Relaxed surfaces of Cs2Te3 (Cmc21)

Miller indices refer to the conventional cell with roughly a = 8.7 Å, b = 12.1 Å, c = 8.6 Å. A slab's termination, or an adsorbate's site, needn't be the most stable one. Unless it was free, the lattice is the bulk crystal's, which may come from another functional.

A (110) slab (8 Cs and 12 Te atoms), relaxed in r2SCAN+rVV10:
20
Lattice="7.4299 0 0 0 8.5679 0 0 0 29.268" pbc="T T F"
Te 0.626 8.564 8.136
Cs 4.362 7.489 8.269
Te 2.219 1.618 9.705
Cs 0.905 5.38 10.424
Te 4.581 4.321 10.493
Cs 6.505 1.172 11.73
Te 2.87 8.496 11.803
Te 5.274 6.024 12.606
Cs 3.302 3.05 14.004
Te 7.017 4.33 14.005
Te 5.369 0.046 15.263
Cs 1.653 7.334 15.264
Te 7.111 1.74 16.662
Te 2.086 4.212 17.465
Cs 5.881 5.456 17.538
Te 0.375 0.037 18.775
Cs 4.05 1.096 18.844
Te 2.737 5.902 19.563
Cs 0.594 3.205 20.999
Te 4.33 4.28 21.132

A (001) slab (8 Cs and 12 Te atoms), relaxed in r2SCAN+rVV10 with the first 10 atoms held:
20
Lattice="7.4299 0 0 -2.474 7.0059 0 0 0 32.1975" pbc="T T F"
Cs 3.272 2.941 12.474
Te -0.422 2.921 13.745
Te 2.061 6.431 13.745
Cs -1.577 6.372 14.901
Te 5.259 1.536 15.44
Cs 1.684 4.065 16.758
Te 2.895 0.575 18.029
Te 5.378 4.085 18.029
Cs 6.533 0.634 19.185
Te -0.303 5.47 19.724
Cs 1.575 4.141 8.242
Te 2.844 0.611 9.427
Te 5.326 4.121 9.427
Cs 6.482 0.671 10.589
Te -0.386 5.529 11.116
Cs 3.306 2.917 21.053
Te -0.339 2.911 22.331
Te 2.099 6.356 22.331
Cs -1.521 6.332 23.496
Te 5.333 1.483 23.895

A (111) slab (12 Cs and 18 Te atoms), relaxed in r2SCAN+rVV10 with the first 13 atoms held:
30
Lattice="7.4299 0 0 2.474 11.0675 0 0 0 31.6064" pbc="T T F"
Cs 1.577 4.941 12.569
Te 7.009 8.128 13.614
Cs 4.158 0.891 13.689
Cs 3.371 9.06 14.299
Te 0.422 1.862 14.509
Cs 5.746 4.918 15.531
Te 2.052 5.915 16.32
Te 7.733 8.104 16.32
Te 2.171 2.297 16.654
Te 5.369 10.717 17.215
Cs 6.533 0.506 17.993
Te 4.535 3.693 19.037
Cs 4.158 7.523 19.112
Te 7.036 1.448 8.207
Cs 6.715 5.209 8.424
Cs 3.353 2.291 8.84
Te 2.99 6.231 8.976
Cs 8.378 9.307 10.049
Te 7.75 1.447 10.901
Te 4.571 10.344 10.896
Te 4.612 6.737 11.193
Te 5.328 4.088 11.797
Cs 8.383 4.566 19.806
Te 7.808 8.455 19.955
Cs 3.214 0.493 21.018
Te 5.235 3.61 21.706
Te 6.951 1.431 21.813
Te 2.11 8.992 22.051
Te 3.067 6.429 22.658
Cs 6.791 6.793 23.428

A (221) slab (16 Cs and 24 Te atoms), relaxed in r2SCAN+rVV10 with the first 14 atoms held:
40
Lattice="7.4299 0 0 2.474 18.5126 0 0 0 30.393" pbc="T T F"
Te 2.052 13.457 12.476
Cs 0.897 5.29 12.865
Te 2.171 10.096 13.856
Cs 4.158 15.813 14.675
Te 5.259 4.968 15.077
Te 2.895 7.729 15.168
Te 7.852 16.982 15.175
Cs 3.272 1.691 15.256
Te 7.008 2.875 15.718
Cs 6.533 8.776 15.66
Te 4.535 12.129 15.725
Cs 8.327 13.221 16.107
Te 9.601 18.026 17.098
Cs 1.684 5.231 17.917
Cs 4.356 0.078 8.387
Te 0.616 1.118 8.615
Te 7.05 14.835 9.242
Cs 3.363 15.796 9.597
Te 2.189 2.078 10.674
Cs 4.244 7.868 11.567
Te 7.756 15.571 11.831
Te 7.956 9.023 11.862
Cs 5.879 12.275 11.922
Te 5.336 18.251 11.993
Cs 6.507 0.854 12.38
Te 4.552 4.192 12.479
Te 5.258 12.822 18.3
Te 2.88 15.663 18.424
Te 5.347 6.363 18.462
Cs 3.225 9.658 18.562
Te 2.158 1.509 18.85
Cs 6.563 16.592 18.901
Te 6.97 10.763 19.022
Cs 5.976 2.591 19.43
Te 7.089 7.487 20.301
Te 2.793 2.238 21.439
Te 8.036 5.196 21.62
Cs 3.131 17.695 21.7
Cs 4.328 5.789 22.244
Te 4.394 0.137 22.256

A (112) slab (12 Cs and 18 Te atoms), relaxed in r2SCAN+rVV10 with the first 12 atoms held:
30
Lattice="7.4299 0 0 -2.4819 16.4237 0 0 0 28.5552" pbc="T T F"
Cs 6.533 0.07 12.126
Te 2.052 5.729 12.333
Te 2.896 12.947 12.94
Te 0.303 7.794 13.056
Te 4.535 2.734 14.164
Te 5.369 9.965 14.763
Cs 0.79 15.495 14.913
Cs 0.897 3.388 15.119
Te 4.645 12.65 15.108
Cs 4.158 6.324 15.5
Cs 1.577 10.517 15.78
Te 4.526 16.175 15.987
Cs 4.03 1.606 8.296
Te 0.397 2.459 9.161
Te -0.401 8.713 10.526
Te 0.362 15.965 11.129
Cs 5.868 5.071 11.182
Te 2.06 2.221 11.389
Cs 3.343 9.295 11.431
Cs -0.759 12.28 11.908
Te 5.242 1.798 16.65
Te 0.4 6.931 16.643
Te -0.375 13.243 17.803
Te 3.033 4.049 18.472
Cs 5.753 9.516 18.606
Te 2.15 6.691 18.777
Cs 3.426 13.828 18.78
Cs 6.757 4.254 19.328
Te 2.088 10.122 19.607
Te 0.383 12.186 20.235

A (010) slab (12 Cs and 18 Te atoms), relaxed in r2SCAN+rVV10:
30
Lattice="8.5815 0 0 0 8.5679 0 0 0 32.6311" pbc="T T F"
Cs 4.291 1.291 8.386
Cs 0 7.23 8.378
Te 2.115 4.256 9.199
Te 6.467 4.256 9.199
Te 4.291 5.922 9.764
Te 0 1.763 10.644
Te 2.143 0.037 11.235
Te 6.438 0.037 11.235
Cs 0 5.443 12.198
Cs 4.291 3.068 12.31
Cs 4.291 7.318 14.243
Cs 0 1.17 14.381
Te 2.14 4.303 15.319
Te 6.442 4.303 15.319
Te 0 5.997 15.95
Te 4.291 1.713 16.681
Te 2.151 0.019 17.312
Te 6.43 0.019 17.312
Cs 4.291 5.454 18.25
Cs 0 3.034 18.388
Cs 0 7.352 20.321
Cs 4.291 1.159 20.433
Te 2.147 4.321 21.396
Te 6.434 4.321 21.396
Te 4.291 6.047 21.987
Te 0 1.638 22.867
Te 2.176 8.54 23.433
Te 6.406 8.54 23.433
Cs 0 5.575 24.245
Cs 4.291 2.946 24.253

A (021) slab (12 Cs and 18 Te atoms), relaxed in r2SCAN+rVV10 with the first 12 atoms held:
30
Lattice="8.5815 0 0 -4.2908 10.4976 0 0 0 30.6143" pbc="T T F"
Cs 4.291 10.044 12.523
Cs 0 7.332 13.141
Cs 4.291 1.6 13.823
Te 2.15 4.692 14.869
Te 6.432 4.692 14.869
Te 4.291 6.438 15.336
Te -2.141 9.346 15.71
Te 2.141 9.346 15.71
Cs 0 1.919 16.587
Te 0 10.366 17.201
Cs 0 6.539 17.474
Cs 4.291 3.827 18.091
Cs 0 0.255 8.336
Cs 0 5.233 8.928
Te -2.171 8.141 9.941
Te 2.171 8.141 9.941
Te 0 9.851 10.331
Te 2.142 2.384 10.661
Te 6.44 2.384 10.661
Cs 4.291 5.381 11.665
Te 0 3.355 12.179
Cs 4.291 8.602 18.78
Te 2.17 1.142 19.816
Te 6.411 1.142 19.816
Te 0 2.771 20.457
Te -2.098 5.782 20.719
Te 2.098 5.782 20.719
Cs 0 8.87 21.388
Te 4.291 6.789 22.071
Cs 4.291 3.083 22.305

A (101) slab (16 Cs and 24 Te atoms), relaxed in r2SCAN+rVV10 with the first 10 atoms held:
40
Lattice="12.1265 0 0 0 12.1313 0 0 0 28.5002" pbc="T T F"
Cs 0.828 1.098 13.552
Cs 6.891 4.967 13.552
Te 7.272 8.725 13.933
Te 1.209 9.472 13.933
Te 4.56 8.097 14.247
Te 10.623 10.1 14.247
Te 4.554 2.031 14.253
Te 10.617 4.034 14.253
Cs 8.204 0.973 14.866
Cs 2.14 5.093 14.866
Te 10.46 2.087 8.237
Te 4.397 3.978 8.237
Cs 1.889 1.277 8.795
Cs 7.952 4.789 8.795
Cs 3.748 7.104 10.437
Cs 9.811 11.093 10.437
Te 10.254 2.642 10.934
Te 4.191 3.424 10.934
Te 7.514 8.074 11.18
Te 1.451 10.123 11.18
Te 7.537 1.977 11.296
Te 1.474 4.088 11.296
Cs 11.173 7.023 11.899
Cs 5.109 11.174 11.899
Cs 9.775 7.196 16.696
Cs 3.712 11.001 16.696
Te 4.242 2.655 16.933
Te 10.305 3.411 16.933
Te 1.47 7.944 17.155
Te 7.533 10.253 17.155
Te 1.521 2.145 17.378
Te 7.584 3.921 17.378
Cs 5.208 7.001 17.906
Cs 11.272 11.196 17.906
Cs 6.48 1.009 19.689
Cs 0.417 5.057 19.689
Te 1.226 8.676 19.823
Te 7.289 9.521 19.823
Te 10.654 8.273 20.296
Te 4.59 9.924 20.296

A (011) slab (12 Cs and 18 Te atoms), relaxed in r2SCAN+rVV10 with the first 10 atoms held:
30
Lattice="8.5815 0 0 0 14.8518 0 0 0 26.4174" pbc="T T F"
Cs 4.291 8.999 11.689
Te 2.15 5.776 12.551
Te 6.432 5.776 12.551
Cs 0 14.631 12.956
Cs 4.291 2.542 13.279
Te 2.15 11.566 13.706
Te 6.432 11.566 13.706
Te 4.291 6.241 14.297
Cs 0 8.379 14.401
Te 4.291 13.057 14.728
Cs 0 13.807 8.199
Te 2.12 10.616 9.049
Te 6.462 10.616 9.049
Cs 4.291 4.588 9.571
Cs 0 7.497 9.743
Te 2.161 1.576 10.166
Te 6.42 1.576 10.166
Te 0 11.11 10.781
Cs 4.291 13.209 10.857
Te 0 3.07 11.099
Cs 0 4.041 15.192
Te 2.205 0.831 16.135
Te 6.377 0.831 16.135
Cs 4.291 9.655 16.403
Cs 0 12.499 16.734
Te 2.222 6.58 17.115
Te 6.359 6.58 17.115
Te 0 1.245 17.741
Cs 4.291 3.488 18.048
Te 0 7.829 18.157

A (100) slab (12 Cs and 18 Te atoms), relaxed in r2SCAN+rVV10:
30
Lattice="8.5679 0 0 0 12.1313 0 0 0 29.2434" pbc="T T F"
Te 4.38 2.411 8.223
Te 0.096 9.72 8.223
Cs 1.103 1.016 9.99
Cs 5.387 11.115 9.99
Cs 3.027 5.203 10.43
Cs 7.311 6.928 10.43
Te 5.914 2.753 10.466
Te 1.63 9.378 10.466
Te 4.185 1.973 12.507
Te 0.087 3.982 12.51
Te 4.371 8.149 12.51
Te 8.469 10.159 12.507
Cs 7.311 1.031 14.622
Te 1.889 3.41 14.622
Cs 5.517 4.943 14.622
Cs 1.233 7.188 14.622
Te 6.172 8.721 14.622
Cs 3.027 11.101 14.622
Te 4.185 1.973 16.736
Te 0.087 3.982 16.734
Te 4.371 8.149 16.734
Te 8.469 10.159 16.736
Te 5.914 2.753 18.777
Cs 3.027 5.203 18.813
Cs 7.311 6.928 18.813
Te 1.63 9.378 18.777
Cs 1.103 1.016 19.253
Cs 5.387 11.115 19.253
Te 4.38 2.411 21.021
Te 0.096 9.72 21.021

A (130) slab (12 Cs and 18 Te atoms), relaxed in r2SCAN+rVV10:
30
Lattice="8.5679 0 0 0 14.2298 0 0 0 29.2517" pbc="T T F"
Cs 7.321 11.895 8.333
Te 8.454 0.929 9.893
Te 4.236 10.52 9.944
Cs 1.348 8.09 10.2
Te 1.613 13.047 10.39
Te 5.985 8.821 11.35
Cs 5.348 13.717 11.824
Cs 7.357 4.195 11.915
Te 4.365 6.613 11.853
Te 0.009 11.323 11.865
Cs 1.155 0.514 13.746
Te 4.31 2.773 13.666
Te 0.03 7.544 13.694
Cs 3.134 9.884 13.697
Te 1.726 5.332 14.086
Te 6.01 1.135 15.165
Cs 5.439 5.953 15.506
Te 0.026 3.694 15.585
Cs 7.418 10.813 15.554
Te 4.314 13.153 15.558
Cs 3.073 2.272 17.336
Cs 1.065 6.979 17.427
Te 4.293 9.374 17.387
Te 0.081 14.084 17.399
Te 1.701 11.876 17.902
Te 5.897 7.65 18.862
Cs 5.632 12.607 19.052
Te 8.52 10.177 19.308
Te 4.17 5.538 19.359
Cs 3.037 8.801 20.919

A (131) slab (16 Cs and 24 Te atoms), relaxed in r2SCAN+rVV10 with the first 18 atoms held:
40
Lattice="11.3407 0 0 3.2262 11.6894 0 0 0 31.0574" pbc="T T F"
Te 9.188 4.998 12.536
Cs 3.381 7.577 12.712
Cs 7.659 9.537 12.775
Te 8.382 2.407 13.233
Te 1.353 4.351 13.252
Te 2.973 0.76 14.93
Te 13.235 10.491 14.918
Te 3.107 3.537 15.279
Cs 11.183 7.193 15.305
Cs 6.771 5.27 15.451
Te 4.32 9.492 15.901
Cs 6.628 0.381 16.076
Cs 10.906 2.341 16.139
Te 3.514 6.9 16.597
Te 7.826 8.844 16.616
Te 5.141 3.295 18.283
Te 9.446 5.253 18.295
Te 9.58 8.03 18.643
Te 11.653 1.491 8.131
Cs 12.989 9.944 8.542
Cs 8.323 8.174 8.748
Te 2.615 0.311 9.061
Cs 8.503 2.973 9.471
Te 9.541 11.565 9.783
Te 5.087 9.502 9.983
Te 6.802 5.953 11.418
Te 11.095 7.964 11.446
Te 11.246 10.731 11.847
Cs 4.603 2.664 11.853
Cs 0.341 0.825 12.055
Cs 13.143 9.895 18.688
Cs 6.322 11.673 18.737
Te 7.483 2.226 19.358
Cs 1.769 4.834 19.396
Cs 6.124 6.838 19.55
Te 9.881 11.305 19.944
Te 11.088 1.652 20.049
Te 3.871 9.349 21.78
Te 1.243 0.329 21.978
Cs 8.978 0.117 22.786

A (201) slab (12 Cs and 18 Te atoms), relaxed in r2SCAN+rVV10 with the first 13 atoms held:
30
Lattice="11.3407 0 0 4.8522 10.2503 0 0 0 29.8" pbc="T T F"
Cs 11.639 1.489 12.54
Te 7.567 8.822 12.781
Cs 10.906 5.752 13.372
Te 8.382 2.902 13.945
Te 5.141 8.029 13.937
Cs 4.71 1.681 14.458
Te 3.107 5.114 14.7
Cs 13.101 9.445 15.29
Te 12.693 3.26 15.855
Te 9.446 8.383 15.863
Cs 6.771 5.586 16.377
Te 9.188 2.669 16.618
Cs 6.038 9.849 17.208
Te 8.023 1.02 8.441
Cs 4.411 1.323 9.515
Te 6.742 8.891 10.132
Cs 14.314 8.06 10.369
Te 7.895 1.13 11.164
Cs 6.581 5.313 11.484
Te 2.914 4.317 11.98
Te 11.01 9.351 12.029
Te 3.353 7.029 17.63
Te 6.865 1.767 17.822
Cs 10.996 5.702 18.473
Te 9.495 9.204 18.511
Cs 3.618 3.296 19.086
Te 7.712 7.48 19.713
Te 4.231 6.799 20.257
Cs 12.869 9.349 20.478
Te 13.377 5.724 21.528
